Relaxed structures: P-3m1 SiTe2(0001) on Fm-3m PbSe(111)

8 cells of SiTe2(0001) on 6 of PbSe(111), with [11-20] along [11-2]; the film is strained by −0.6% and −0.6% in the plane and +0.9% along its normal. The learned potential PET-MAD placed the film on the substrate, for up to three pairs of terminations. DFT then relaxed up to 6 Å on each side of the interface, with the rest of the substrate held and the rest of the film rigid, and the same atoms of each slab alone.

The interface (42 Pb, 42 Se, 16 Si and 32 Te atoms), relaxed in r2SCAN+rVV10:
132
Lattice="-6.5178 -3.763 0 6.5178 -11.2891 0 0 0 50.4" pbc="T T F"
Pb 2.068 -8.842 6.738
Pb -0.104 -5.079 6.738
Pb -2.277 -1.316 6.738
Se 4.255 -10.086 8.114
Se 2.083 -6.323 8.114
Se -0.09 -2.56 8.114
Se 2.237 -13.753 8.232
Se 0.064 -9.99 8.232
Se -2.109 -6.227 8.232
Pb 2.114 -11.316 9.912
Pb -0.058 -7.553 9.912
Pb -2.231 -3.79 9.912
Pb 4.334 -7.538 10.05
Pb 2.162 -3.776 10.05
Pb -0.011 -0.013 10.05
Se -0.051 -12.574 11.738
Se -2.224 -8.81 11.738
Se -4.397 -5.048 11.738
Se 4.399 -12.51 11.806
Se 2.226 -8.747 11.806
Se 0.054 -4.984 11.806
Pb 0 -10.035 13.548
Pb 4.345 -10.035 13.548
Pb -2.173 -6.272 13.548
Pb 2.173 -6.272 13.548
Pb -4.345 -2.509 13.548
Pb 0 -2.509 13.548
Se 2.173 -11.289 15.322
Se 0 -7.526 15.322
Se 4.345 -7.526 15.322
Se -2.173 -3.763 15.322
Se 2.173 -3.763 15.322
Se 0 0 15.322
Pb 0 -12.543 17.096
Pb -2.173 -8.78 17.096
Pb 2.173 -8.78 17.096
Pb -4.345 -5.017 17.096
Pb 0 -5.017 17.096
Pb -2.173 -1.254 17.096
Se 0 -10.035 18.87
Se 4.345 -10.035 18.87
Se -2.173 -6.272 18.87
Se 2.173 -6.272 18.87
Se -4.345 -2.509 18.87
Se 0 -2.509 18.87
Pb 2.173 -11.289 20.643
Pb 0 -7.526 20.643
Pb 4.345 -7.526 20.643
Pb -2.173 -3.763 20.643
Pb 2.173 -3.763 20.643
Pb 0 0 20.643
Se 0 -12.543 22.417
Se -2.173 -8.78 22.417
Se 2.173 -8.78 22.417
Se -4.345 -5.017 22.417
Se 0 -5.017 22.417
Se -2.173 -1.254 22.417
Pb 0 -10.035 24.191
Pb 4.345 -10.035 24.191
Pb -2.173 -6.272 24.191
Pb 2.173 -6.272 24.191
Pb -4.345 -2.509 24.191
Pb 0 -2.509 24.191
Se -2.171 -11.27 25.929
Se 2.138 -11.306 25.904
Se -0.036 -7.545 25.908
Se -2.221 -3.794 25.935
Se -4.319 -7.514 25.971
Se -6.488 -3.753 25.965
Pb -0.013 -12.526 27.649
Pb -2.165 -8.782 27.66
Pb -4.369 -5.037 27.656
Pb 4.398 -12.496 27.802
Pb 2.241 -8.744 27.799
Pb 0.062 -4.994 27.82
Se 2.093 -13.734 29.437
Se 2.2 -6.276 29.438
Se 4.342 -10.024 29.452
Se -2.13 -6.34 29.524
Se -0.072 -2.544 29.512
Se 0.043 -10.021 29.575
Pb -2.241 -3.76 30.755
Pb 2.282 -11.23 30.881
Pb 0.16 -7.476 30.899
Te -1.575 -11.239 33.747
Te 1.704 -13.216 33.81
Te 4.937 -11.275 33.782
Te 1.637 -9.312 33.778
Te -1.691 -7.405 33.891
Te -4.864 -5.574 33.894
Te 1.657 -5.559 33.869
Te -1.503 -3.719 33.986
Si -0.509 -13.117 35.372
Si 2.753 -11.258 35.364
Si -0.539 -9.36 35.401
Si 2.784 -7.474 35.402
Si -3.751 -3.74 35.537
Si -0.492 -1.793 35.549
Si -3.8 -7.463 35.55
Si -0.471 -5.629 35.576
Te 0.581 -11.245 36.983
Te 3.855 -9.393 36.991
Te -2.668 -9.401 37.068
Te 0.627 -7.547 37.07
Te -5.94 -3.673 37.105
Te -2.71 -1.79 37.088
Te -2.664 -5.611 37.162
Te 0.585 -3.704 37.174
Te 1.713 -13.195 40.638
Te -1.546 -11.314 40.638
Te 4.972 -11.314 40.638
Te 1.713 -9.432 40.638
Te -1.546 -7.551 40.638
Te -4.805 -5.669 40.638
Te 1.713 -5.669 40.638
Te -1.546 -3.788 40.638
Si -0.457 -13.186 42.271
Si 2.801 -11.305 42.271
Si -0.457 -9.423 42.271
Si -3.716 -7.542 42.271
Si 2.801 -7.541 42.271
Si -0.457 -5.66 42.271
Si -3.716 -3.779 42.271
Si -0.457 -1.897 42.271
Te 0.629 -11.31 43.894
Te -2.63 -9.429 43.894
Te 3.888 -9.429 43.894
Te 0.629 -7.547 43.894
Te -2.63 -5.666 43.894
Te -5.888 -3.784 43.894
Te 0.629 -3.784 43.894
Te -2.63 -1.903 43.894

The strained slab of P-3m1 SiTe2(0001) alone (16 Si and 32 Te atoms), relaxed in r2SCAN+rVV10:
48
Lattice="-6.5178 -3.763 0 6.5178 -11.2891 0 0 0 23.04" pbc="T T F"
Te 1.644 -13.1 6.477
Te -1.616 -11.219 6.476
Te 4.901 -11.219 6.476
Te 1.643 -9.337 6.477
Te -1.616 -7.455 6.477
Te -4.874 -5.575 6.476
Te 1.643 -5.574 6.476
Te -1.616 -3.692 6.476
Si -0.524 -13.111 8.094
Si 2.735 -11.228 8.094
Si -0.524 -9.347 8.094
Si -3.782 -7.466 8.094
Si 2.735 -7.465 8.094
Si -0.523 -5.584 8.094
Si -3.782 -3.703 8.094
Si -0.523 -1.821 8.094
Te 0.566 -11.233 9.713
Te -2.694 -9.351 9.713
Te 3.824 -9.351 9.713
Te 0.565 -7.47 9.713
Te -2.694 -5.589 9.713
Te -5.952 -3.707 9.714
Te 0.566 -3.707 9.713
Te -2.694 -1.825 9.712
Te 1.666 -13.125 13.183
Te -1.593 -11.244 13.183
Te 4.925 -11.244 13.183
Te 1.666 -9.362 13.183
Te -1.593 -7.481 13.183
Te -4.852 -5.599 13.183
Te 1.666 -5.599 13.183
Te -1.593 -3.718 13.183
Si -0.505 -13.116 14.816
Si 2.754 -11.234 14.816
Si -0.505 -9.353 14.816
Si -3.764 -7.471 14.816
Si 2.754 -7.471 14.816
Si -0.505 -5.59 14.816
Si -3.764 -3.708 14.816
Si -0.505 -1.827 14.816
Te 0.582 -11.24 16.439
Te -2.677 -9.359 16.439
Te 3.841 -9.359 16.439
Te 0.582 -7.477 16.439
Te -2.677 -5.596 16.439
Te -5.936 -3.714 16.439
Te 0.582 -3.714 16.439
Te -2.677 -1.833 16.439
